Relaxed structures from a DFT study of Ga on In's site in free-standing monolayer InSe

They can include metastable forms and reference structures, such as a clean host or a free molecule. Learned potentials proposed many of the starting structures, and made any amorphous part.

A slab (GaIn71Se72, charge +2), relaxed in HSE06:
144
Lattice="24.2335 0 0 -12.1167 20.9868 0 0 0 21" pbc="T T F"
Se 4.075 2.353 7.825
Se 20.154 2.354 7.82
Se -0.002 2.508 7.793
Se 12.115 16.277 7.82
Se -9.947 19.732 7.793
Se 9.94 19.73 7.785
Se 8.091 2.331 7.876
Se 12.113 2.328 7.879
Se 16.136 2.332 7.873
Se -2.031 5.845 7.874
Se 2.024 5.844 7.875
Se 6.064 5.842 7.876
Se 10.097 5.83 7.879
Se 14.13 5.83 7.878
Se 18.163 5.843 7.874
Se -4.043 9.333 7.881
Se -0.003 9.33 7.877
Se 4.036 9.333 7.881
Se 8.072 9.327 7.879
Se 12.114 9.322 7.878
Se 16.155 9.328 7.879
Se -6.056 12.82 7.881
Se -2.022 12.824 7.883
Se 2.015 12.824 7.882
Se 6.049 12.819 7.878
Se 10.087 12.809 7.872
Se 14.141 12.809 7.874
Se -8.071 16.306 7.873
Se -4.039 16.32 7.877
Se -0.004 16.32 7.882
Se 4.032 16.32 7.874
Se 8.065 16.306 7.868
Se -6.044 19.819 7.875
Se -2.017 19.817 7.881
Se 2.009 19.817 7.878
Se 6.037 19.819 7.868
In 12.112 20.985 8.007
In 8.106 0.006 9.138
In 12.113 0.002 9.142
In 16.121 0.006 9.133
In 4.125 0.067 9.112
In 20.101 0.068 9.105
In 2.121 3.54 9.112
In 6.106 3.526 9.126
In 10.11 3.506 9.139
In 14.117 3.506 9.137
In 18.122 3.526 9.122
In 22.107 3.541 9.108
In -0.003 7.015 9.131
In 4.058 7.018 9.137
In 8.091 7.003 9.139
In 12.113 6.994 9.139
In 16.136 7.003 9.138
In 20.169 7.018 9.137
In -2.023 10.498 9.14
In 2.016 10.498 9.139
In 6.058 10.49 9.141
In 10.094 10.474 9.137
In 14.132 10.473 9.138
In 18.169 10.49 9.143
In 12.114 13.932 9.122
In -4.037 13.987 9.14
In -0.003 13.99 9.14
In 4.03 13.987 9.137
In 8.065 13.959 9.134
In 16.162 13.959 9.137
In 10.108 17.375 9.105
In 14.119 17.375 9.109
In -6.043 17.477 9.132
In -2.017 17.485 9.139
In 2.011 17.485 9.137
In 6.038 17.478 9.125
In 8.092 0.006 11.941
In 12.114 0.001 11.944
In 16.137 0.006 11.936
In 4.1 0.081 11.906
In 20.128 0.081 11.899
In 2.119 3.511 11.907
In 6.106 3.526 11.933
In 10.109 3.505 11.941
In 14.118 3.505 11.939
In 18.123 3.525 11.929
In 22.109 3.511 11.903
In -0.004 7.004 11.927
In 4.05 7.006 11.94
In 8.089 7.004 11.941
In 12.113 6.994 11.941
In 16.137 7.003 11.939
In 20.177 7.005 11.94
In -2.022 10.495 11.941
In 2.015 10.495 11.941
In 6.057 10.491 11.944
In 10.094 10.475 11.939
In 14.133 10.475 11.939
In 18.169 10.491 11.945
In 12.114 13.933 11.929
In -4.04 13.989 11.941
In -0.003 13.99 11.941
In 4.033 13.99 11.938
In 8.073 13.973 11.936
In 16.154 13.972 11.94
In 10.133 17.392 11.9
In 14.095 17.393 11.903
In -6.054 17.483 11.927
In -2.02 17.486 11.941
In 2.015 17.486 11.938
In 6.048 17.484 11.921
Ga 24.23 -0.002 12.871
Se -0.004 2.326 13.129
Se -10.104 19.822 13.129
Se 10.097 19.821 13.125
Se 4.067 2.349 13.215
Se 8.083 2.333 13.197
Se 12.114 2.329 13.201
Se 16.145 2.332 13.193
Se 20.161 2.348 13.209
Se -2.016 5.799 13.175
Se 2.009 5.801 13.176
Se 6.061 5.835 13.197
Se 10.096 5.83 13.2
Se 14.131 5.829 13.199
Se 18.166 5.833 13.195
Se -4.039 9.322 13.199
Se -0.003 9.314 13.195
Se 4.032 9.323 13.199
Se 8.074 9.328 13.201
Se 12.113 9.325 13.199
Se 16.153 9.326 13.201
Se -6.063 12.829 13.199
Se -2.023 12.824 13.197
Se 2.018 12.824 13.196
Se 6.057 12.83 13.196
Se 10.092 12.817 13.193
Se 14.134 12.816 13.195
Se -8.103 16.343 13.175
Se -4.053 16.328 13.195
Se -0.002 16.323 13.196
Se 4.048 16.329 13.19
Se 8.096 16.343 13.172
Se 12.113 16.287 13.21
Se -6.09 19.827 13.177
Se -2.027 19.818 13.199
Se 2.022 19.818 13.196
Se 6.084 19.827 13.171

A slab (GaIn71Se72, charge +1, net moment 1 μB), relaxed in HSE06:
144
Lattice="24.2335 0 0 -12.1167 20.9868 0 0 0 21" pbc="T T F"
Se 4.064 2.347 7.82
Se 20.168 2.347 7.82
Se -2.024 5.853 7.834
Se 2.024 5.852 7.834
Se -8.061 16.308 7.834
Se 8.06 16.308 7.834
Se 12.116 16.293 7.82
Se -6.037 19.813 7.834
Se 6.036 19.813 7.833
Se 8.088 2.331 7.863
Se 12.117 2.331 7.865
Se 16.145 2.331 7.863
Se 6.062 5.839 7.863
Se 10.099 5.831 7.867
Se 14.134 5.831 7.867
Se 18.17 5.839 7.863
Se -4.041 9.333 7.866
Se 0 9.332 7.864
Se 4.04 9.333 7.866
Se 8.077 9.328 7.865
Se 12.117 9.325 7.867
Se 16.156 9.328 7.866
Se -6.055 12.821 7.866
Se -2.018 12.826 7.865
Se 2.017 12.826 7.865
Se 6.054 12.821 7.866
Se 10.091 12.817 7.863
Se 14.142 12.817 7.863
Se -4.035 16.32 7.864
Se 0 16.321 7.865
Se 4.034 16.32 7.864
Se -2.014 19.819 7.866
Se 2.013 19.819 7.866
Se 0 2.328 7.988
Se -10.102 19.824 7.989
Se 10.1 19.822 7.987
In 4.113 0.035 9.088
In 8.09 0 9.115
In 12.116 0.003 9.124
In 16.142 0 9.115
In 20.119 0.035 9.087
In 2.087 3.546 9.087
In 6.081 3.511 9.108
In 10.105 3.502 9.122
In 14.128 3.502 9.122
In 18.152 3.511 9.109
In 22.146 3.546 9.087
In -4.046 7.007 9.116
In 0 7.003 9.105
In 4.045 7.007 9.115
In 8.086 7 9.122
In 12.116 6.995 9.124
In 16.147 7 9.122
In -2.021 10.499 9.121
In 2.02 10.498 9.121
In 6.061 10.491 9.124
In 10.097 10.484 9.122
In 14.136 10.484 9.122
In 18.172 10.492 9.124
In -8.071 13.98 9.115
In -4.035 13.988 9.121
In 0 13.991 9.123
In 4.034 13.988 9.121
In 8.071 13.98 9.115
In 12.116 13.964 9.108
In 10.089 17.406 9.087
In 14.143 17.407 9.088
In -6.052 17.485 9.105
In -2.015 17.487 9.121
In 2.014 17.487 9.121
In 6.051 17.485 9.105
In -0.002 0 9.188
Ga 0.001 -0.001 11.949
In 4.092 0.05 11.879
In 8.079 -0.001 11.918
In 12.117 0.002 11.925
In 16.155 -0.001 11.918
In 20.142 0.05 11.878
In 2.089 3.518 11.878
In 6.081 3.511 11.91
In 10.104 3.501 11.922
In 14.129 3.501 11.922
In 18.153 3.51 11.911
In 22.144 3.518 11.878
In -4.039 6.996 11.918
In 0 6.993 11.905
In 4.039 6.996 11.918
In 8.084 7 11.922
In 12.117 6.995 11.925
In 16.149 7 11.922
In -2.02 10.495 11.92
In 2.019 10.495 11.92
In 6.06 10.492 11.925
In 10.096 10.486 11.922
In 14.137 10.486 11.922
In 18.173 10.492 11.925
In -8.077 13.99 11.918
In -4.037 13.99 11.92
In 0 13.991 11.923
In 4.037 13.99 11.92
In 8.077 13.99 11.918
In 12.117 13.965 11.911
In 10.114 17.418 11.878
In 14.119 17.418 11.879
In -6.06 17.49 11.905
In -2.018 17.488 11.92
In 2.018 17.488 11.92
In 6.06 17.49 11.905
Se 0 2.224 12.939
Se -10.189 19.874 12.94
Se 10.19 19.874 12.939
Se 4.053 2.34 13.178
Se 8.078 2.33 13.17
Se 12.117 2.331 13.18
Se 16.155 2.33 13.171
Se 20.18 2.34 13.177
Se -2.009 5.811 13.168
Se 2.009 5.811 13.169
Se 6.057 5.831 13.171
Se 10.096 5.829 13.179
Se 14.137 5.829 13.179
Se 18.176 5.831 13.171
Se -4.036 9.322 13.174
Se 0 9.315 13.167
Se 4.036 9.322 13.174
Se 8.077 9.327 13.18
Se 12.117 9.328 13.179
Se 16.156 9.328 13.18
Se -6.061 12.83 13.174
Se -2.02 12.825 13.177
Se 2.02 12.825 13.177
Se 6.061 12.83 13.174
Se 10.095 12.825 13.171
Se 14.138 12.825 13.171
Se -8.089 16.341 13.169
Se -4.05 16.329 13.167
Se 0 16.324 13.177
Se 4.05 16.329 13.167
Se 8.089 16.341 13.168
Se 12.117 16.306 13.178
Se -6.079 19.821 13.169
Se -2.025 19.821 13.173
Se 2.025 19.821 13.174
Se 6.08 19.821 13.168

A slab (GaIn71Se72, charge +2), relaxed in rev-vdW-DF2:
144
Lattice="24.2958 0 0 -12.1479 21.0408 0 0 0 21" pbc="T T F"
Se 8.116 2.338 7.821
Se 12.148 2.335 7.824
Se 16.179 2.338 7.821
Se 4.092 2.362 7.76
Se 20.205 2.363 7.759
Se 0 2.526 7.759
Se 10.126 5.846 7.824
Se 14.169 5.846 7.823
Se -2.034 5.865 7.813
Se 2.033 5.865 7.814
Se 6.083 5.859 7.821
Se 18.212 5.86 7.82
Se 12.148 9.347 7.823
Se -4.05 9.36 7.825
Se 0 9.357 7.821
Se 4.05 9.36 7.825
Se 8.096 9.352 7.824
Se 16.199 9.352 7.824
Se 10.115 12.843 7.821
Se 14.181 12.842 7.82
Se -6.067 12.853 7.824
Se -2.023 12.859 7.826
Se 2.023 12.859 7.827
Se 6.067 12.852 7.824
Se -8.085 16.346 7.813
Se 8.084 16.346 7.812
Se 12.149 16.316 7.759
Se -4.045 16.362 7.822
Se 0 16.363 7.826
Se 4.044 16.362 7.821
Se -9.96 19.777 7.761
Se 9.96 19.777 7.762
Se -6.051 19.868 7.813
Se -2.017 19.868 7.825
Se 2.016 19.868 7.825
Se 6.05 19.869 7.811
In 0 -0.001 8.083
In 8.131 0.006 9.118
In 12.148 0.004 9.124
In 16.164 0.005 9.117
In 4.151 0.074 9.09
In 20.143 0.075 9.089
In 6.123 3.535 9.104
In 10.14 3.516 9.12
In 14.155 3.517 9.12
In 18.173 3.536 9.103
In 2.14 3.556 9.09
In 22.157 3.557 9.09
In 0 7.035 9.109
In 4.071 7.038 9.117
In 8.116 7.023 9.12
In 12.148 7.013 9.12
In 16.179 7.022 9.119
In 20.224 7.038 9.117
In -2.025 10.527 9.12
In 2.024 10.527 9.12
In 6.077 10.518 9.124
In 10.124 10.5 9.119
In 14.172 10.5 9.119
In 18.218 10.518 9.123
In -4.043 14.023 9.12
In 0 14.027 9.122
In 4.043 14.023 9.12
In 8.087 13.995 9.117
In 12.148 13.97 9.103
In 16.208 13.995 9.117
In 10.136 17.406 9.089
In 14.159 17.407 9.09
In -6.056 17.523 9.109
In -2.019 17.53 9.12
In 2.018 17.53 9.12
In 6.056 17.524 9.108
In 8.116 0.005 11.928
In 12.148 0.003 11.934
In 16.18 0.005 11.927
In 4.124 0.087 11.89
In 20.17 0.088 11.889
In 2.136 3.527 11.89
In 6.123 3.536 11.918
In 10.139 3.515 11.929
In 14.156 3.516 11.928
In 18.173 3.536 11.918
In 22.16 3.527 11.889
In 0 7.023 11.912
In 4.063 7.025 11.927
In 8.114 7.023 11.928
In 12.148 7.013 11.93
In 16.181 7.023 11.928
In 20.233 7.025 11.928
In -2.024 10.524 11.928
In 2.024 10.524 11.928
In 6.076 10.519 11.933
In 10.123 10.502 11.927
In 14.172 10.502 11.928
In 18.219 10.519 11.933
In -4.046 14.025 11.928
In 0 14.027 11.93
In 4.046 14.026 11.928
In 8.095 14.009 11.927
In 12.148 13.97 11.918
In 16.201 14.009 11.927
In 10.162 17.425 11.888
In 14.134 17.427 11.89
In -6.066 17.529 11.912
In -2.022 17.531 11.928
In 2.021 17.531 11.928
In 6.066 17.53 11.911
Ga -0.001 -0.001 12.796
Se 0 2.342 13.129
Se -10.118 19.869 13.128
Se 10.117 19.869 13.125
Se 8.106 2.339 13.218
Se 12.148 2.336 13.228
Se 16.19 2.339 13.217
Se 4.083 2.358 13.241
Se 20.213 2.358 13.241
Se -2.016 5.819 13.201
Se 2.016 5.82 13.201
Se 10.125 5.845 13.224
Se 14.171 5.846 13.225
Se 6.08 5.851 13.219
Se 18.216 5.851 13.218
Se -4.046 9.348 13.222
Se 0 9.339 13.218
Se 4.045 9.348 13.223
Se 12.148 9.35 13.225
Se 8.098 9.352 13.227
Se 16.197 9.351 13.227
Se 10.121 12.85 13.217
Se 14.175 12.85 13.217
Se -6.075 12.863 13.223
Se -2.025 12.858 13.222
Se 2.025 12.858 13.221
Se 6.074 12.863 13.223
Se 12.148 16.325 13.241
Se -8.116 16.385 13.201
Se -4.06 16.371 13.217
Se 0 16.366 13.222
Se 4.06 16.371 13.216
Se 8.116 16.385 13.201
Se -6.1 19.876 13.201
Se -2.029 19.869 13.224
Se 2.029 19.87 13.223
Se 6.099 19.876 13.202

A slab (GaIn71Se72, charge +1, net moment 1 μB), relaxed in rev-vdW-DF2:
144
Lattice="24.2958 0 0 -12.1479 21.0408 0 0 0 21" pbc="T T F"
Se 4.071 2.348 7.797
Se 8.105 2.335 7.809
Se 12.148 2.335 7.826
Se 16.193 2.335 7.813
Se 20.227 2.347 7.794
Se 10.121 5.843 7.83
Se 14.175 5.843 7.831
Se 18.222 5.85 7.812
Se -2.028 5.863 7.794
Se 2.026 5.863 7.795
Se 6.075 5.851 7.808
Se -4.05 9.353 7.818
Se -0.001 9.356 7.81
Se 4.05 9.353 7.817
Se 8.096 9.353 7.824
Se 12.148 9.353 7.831
Se 16.2 9.353 7.826
Se -6.073 12.857 7.819
Se -2.026 12.858 7.824
Se 2.025 12.858 7.825
Se 6.073 12.858 7.82
Se 10.119 12.856 7.811
Se 14.177 12.855 7.809
Se 12.147 16.342 7.79
Se -8.085 16.354 7.796
Se -4.045 16.363 7.811
Se 0 16.366 7.826
Se 4.047 16.364 7.814
Se 8.084 16.356 7.793
Se -6.057 19.864 7.799
Se -2.023 19.872 7.821
Se 2.024 19.873 7.822
Se 6.059 19.865 7.796
Se -0.002 2.315 7.91
Se -10.143 19.88 7.908
Se 10.14 19.882 7.901
In 4.091 0.013 9.079
In 8.105 0.002 9.107
In 16.194 0 9.107
In 20.204 0.015 9.081
In 2.061 3.537 9.076
In 6.094 3.518 9.099
In 10.123 3.502 9.11
In 14.173 3.501 9.111
In 18.206 3.516 9.101
In 22.231 3.538 9.079
In -4.052 7.019 9.105
In -0.001 7.021 9.094
In 4.054 7.018 9.103
In 8.094 7.016 9.108
In 12.148 7.013 9.11
In 16.202 7.016 9.11
In -6.07 10.523 9.111
In -2.024 10.519 9.106
In 2.024 10.518 9.106
In 6.07 10.522 9.11
In 10.118 10.524 9.108
In 14.177 10.524 9.109
In -8.097 14.022 9.105
In -4.051 14.029 9.107
In -0.001 14.027 9.108
In 4.05 14.029 9.107
In 8.097 14.025 9.105
In 12.148 14.008 9.098
In -6.068 17.528 9.097
In -2.027 17.534 9.108
In 2.027 17.535 9.109
In 6.07 17.532 9.097
In 10.116 17.488 9.077
In 14.178 17.486 9.078
In 0 21.037 9.113
In 12.143 21.038 9.227
In 4.07 0.027 11.884
In 8.092 0.001 11.915
In 16.206 0 11.916
In 20.227 0.029 11.886
In 2.058 3.51 11.881
In 6.094 3.517 11.905
In 10.122 3.5 11.918
In 14.174 3.5 11.919
In 18.206 3.516 11.908
In 22.232 3.509 11.885
In -4.046 7.007 11.914
In -0.002 7.013 11.901
In 4.048 7.007 11.912
In 8.092 7.015 11.916
In 12.147 7.013 11.92
In 16.203 7.016 11.918
In -6.069 10.523 11.92
In -2.024 10.516 11.914
In 2.023 10.515 11.913
In 6.07 10.522 11.918
In 10.118 10.525 11.916
In 14.177 10.526 11.917
In -8.102 14.032 11.913
In -4.053 14.031 11.915
In -0.001 14.027 11.916
In 4.053 14.031 11.915
In 8.104 14.036 11.914
In 12.148 14.01 11.905
In -6.075 17.534 11.903
In -2.03 17.535 11.916
In 2.03 17.535 11.916
In 6.078 17.535 11.904
In 10.137 17.503 11.882
In 14.157 17.498 11.882
In 0 21.036 11.922
Ga 12.144 21.038 11.901
Se 0 2.216 13.016
Se -10.229 19.93 13.019
Se 10.227 19.93 13.028
Se 4.059 2.345 13.19
Se 8.096 2.335 13.21
Se 12.148 2.335 13.205
Se 16.201 2.335 13.209
Se 20.236 2.343 13.199
Se -2.012 5.824 13.198
Se 2.012 5.825 13.193
Se 6.07 5.843 13.207
Se 10.119 5.842 13.197
Se 14.176 5.843 13.197
Se 18.226 5.843 13.207
Se -4.045 9.343 13.204
Se 0 9.341 13.201
Se 4.045 9.343 13.202
Se 8.096 9.352 13.202
Se 12.148 9.356 13.195
Se 16.199 9.354 13.203
Se -6.079 12.865 13.204
Se -2.028 12.856 13.198
Se 2.027 12.856 13.197
Se 6.08 12.865 13.201
Se 10.123 12.863 13.205
Se 14.173 12.863 13.207
Se -8.11 16.385 13.197
Se -4.059 16.37 13.204
Se -0.001 16.368 13.198
Se 4.059 16.371 13.202
Se 8.111 16.386 13.2
Se 12.146 16.355 13.194
Se -6.097 19.871 13.198
Se -2.034 19.872 13.206
Se 2.034 19.872 13.204
Se 6.099 19.871 13.201

A slab (GaIn71Se72), relaxed in rev-vdW-DF2:
144
Lattice="24.2958 0 0 -12.1479 21.0408 0 0 0 21" pbc="T T F"
Se 4.057 2.342 7.791
Se 8.101 2.337 7.823
Se 12.148 2.337 7.825
Se 16.194 2.337 7.822
Se 20.238 2.342 7.788
Se -2.024 5.847 7.804
Se 2.025 5.847 7.805
Se 6.075 5.847 7.822
Se 10.123 5.845 7.827
Se 14.172 5.845 7.826
Se 18.221 5.847 7.822
Se -4.05 9.352 7.826
Se 0 9.353 7.82
Se 4.05 9.351 7.826
Se 8.098 9.352 7.825
Se 12.148 9.351 7.826
Se 16.198 9.352 7.825
Se -6.074 12.858 7.826
Se -2.024 12.859 7.824
Se 2.024 12.858 7.824
Se 6.074 12.858 7.826
Se 10.121 12.856 7.822
Se 14.175 12.856 7.822
Se -8.097 16.365 7.806
Se -4.048 16.365 7.821
Se 0 16.365 7.824
Se 4.047 16.364 7.821
Se 8.095 16.364 7.804
Se 12.148 16.355 7.788
Se -6.071 19.87 7.804
Se -2.025 19.873 7.828
Se 2.024 19.872 7.827
Se 6.072 19.87 7.804
Se 0 2.298 7.852
Se -10.157 19.892 7.851
Se 10.158 19.892 7.855
In 4.051 0.006 9.084
In 12.148 0 9.117
In 20.244 0.008 9.083
In 2.031 3.505 9.083
In 6.07 3.505 9.102
In 10.123 3.506 9.115
In 14.172 3.506 9.114
In 18.226 3.505 9.101
In 22.262 3.504 9.083
In -4.044 7.01 9.109
In 0 7.01 9.1
In 4.045 7.009 9.109
In 8.098 7.014 9.114
In 12.148 7.014 9.116
In 16.198 7.014 9.114
In -6.074 10.521 9.116
In -2.024 10.521 9.112
In 2.024 10.52 9.113
In 6.074 10.52 9.116
In 10.123 10.52 9.114
In 14.173 10.521 9.114
In -8.1 14.034 9.109
In -4.049 14.028 9.113
In 0 14.027 9.114
In 4.049 14.028 9.113
In 8.099 14.034 9.109
In 12.148 14.031 9.102
In -6.077 17.537 9.101
In -2.025 17.533 9.114
In 2.025 17.533 9.113
In 6.077 17.536 9.1
In 10.128 17.527 9.083
In 14.165 17.529 9.084
In -4.056 21.038 9.11
In 4.056 21.038 9.109
In 0.001 0.001 9.236
Ga 0.002 0.001 11.898
In 4.03 0.018 11.885
In 12.149 0 11.924
In 20.267 0.02 11.884
In 2.03 3.479 11.885
In 6.07 3.505 11.91
In 10.123 3.505 11.921
In 14.174 3.505 11.921
In 18.227 3.504 11.909
In 22.266 3.478 11.885
In -4.038 6.999 11.917
In 0 7.001 11.906
In 4.038 6.999 11.918
In 8.097 7.014 11.921
In 12.148 7.014 11.923
In 16.2 7.014 11.92
In -6.074 10.521 11.923
In -2.023 10.518 11.919
In 2.023 10.517 11.919
In 6.074 10.521 11.923
In 10.122 10.522 11.921
In 14.174 10.522 11.92
In -8.106 14.044 11.918
In -4.051 14.03 11.919
In 0 14.027 11.921
In 4.051 14.03 11.919
In 8.106 14.045 11.918
In 12.148 14.033 11.91
In -6.085 17.541 11.908
In -2.028 17.534 11.92
In 2.028 17.534 11.92
In 6.085 17.54 11.907
In 10.15 17.542 11.884
In 14.144 17.545 11.885
In -4.067 21.039 11.918
In 4.068 21.038 11.918
Se 0 2.2 13.083
Se -10.241 19.942 13.084
Se 10.243 19.941 13.079
Se 4.047 2.336 13.203
Se 8.093 2.337 13.204
Se 12.148 2.338 13.212
Se 16.204 2.337 13.203
Se 20.249 2.337 13.204
Se -2.01 5.81 13.195
Se 2.011 5.81 13.196
Se 6.07 5.84 13.204
Se 10.122 5.844 13.21
Se 14.175 5.844 13.21
Se 18.226 5.84 13.203
Se -4.046 9.342 13.205
Se 0 9.338 13.202
Se 4.046 9.342 13.205
Se 8.099 9.352 13.212
Se 12.148 9.354 13.21
Se 16.197 9.352 13.211
Se -6.081 12.866 13.205
Se -2.026 12.857 13.209
Se 2.026 12.857 13.208
Se 6.081 12.866 13.205
Se 10.126 12.864 13.203
Se 14.171 12.864 13.204
Se -8.123 16.395 13.195
Se -4.061 16.371 13.204
Se 0 16.367 13.209
Se 4.061 16.371 13.203
Se 8.122 16.395 13.197
Se 12.148 16.368 13.204
Se -6.11 19.877 13.198
Se -2.034 19.874 13.206
Se 2.036 19.874 13.205
Se 6.112 19.877 13.196
